Relaxed structures from a DFT study of the aqueous equilibrium [Zr(HPO4)(OH)2(H2O)3] ⇌ [Zr(HPO4)(OH)3(H2O)2]⁻ + H⁺; ligand, in any protonation state: phosphate

They can include metastable forms and fragments. Learned potentials proposed many of the starting structures.

A dissolved species with 12 outer waters (32 H, 21 O, 1 P and 1 Zr atoms, charge -1, singlet), relaxed in B3LYP-D4 in a continuum of water:
55
pbc="F F F"
Zr -1.157 1.13 -0.12
O -0.269 -0.673 -1.135
P -0.931 -2.055 -1.257
O -0.189 -3.102 -2.025
O -2.352 -1.831 -1.917
O -1.171 -2.554 0.235
O 0.66 1.464 1.176
O -1.526 -0.332 1.394
O -0.024 2.246 -1.389
O -2.197 2.649 0.761
O -2.797 0.6 -1.279
H -1.929 3.57 0.617
H 0.811 0.908 1.985
H -3.682 0.885 -1
H 0.952 2.245 -1.326
H -2.455 -0.322 1.724
H -1.339 -1.709 0.831
H -2.684 -0.878 -1.716
H 1.513 1.737 0.742
O 0.478 -0.24 3.23
H -0.33 -0.402 2.679
H 1.119 -0.943 2.959
O 2.22 -3.866 -0.996
H 1.377 -3.658 -1.467
H 1.899 -4.158 -0.119
O 2.608 2.336 -0.379
H 2.81 3.296 -0.298
H 3.431 1.836 -0.584
O 2.573 5.085 -0.18
H 1.587 5.079 -0.275
H 2.736 5.418 0.715
O 2.315 -2.049 2.29
H 2.42 -1.652 1.395
H 1.802 -2.868 2.111
O -4.777 1.929 0.651
H -5.396 2.593 0.988
H -3.871 2.335 0.722
O 2.457 -1.18 -0.372
H 2.473 -2.128 -0.654
H 1.561 -0.869 -0.624
O -0.737 -3.635 -4.659
H 0.095 -3.964 -5.029
H -0.527 -3.434 -3.716
O 4.534 0.477 -0.98
H 5.214 0.341 -0.302
H 3.829 -0.19 -0.776
O 0.753 -4.182 1.421
H -0.005 -3.686 1.037
H 0.37 -4.922 1.914
O -4.218 -0.278 2.184
H -4.517 0.496 1.645
H -4.648 -1.045 1.779
O -0.159 4.835 -0.513
H -0.527 5.402 -1.207
H -0.181 3.915 -0.887
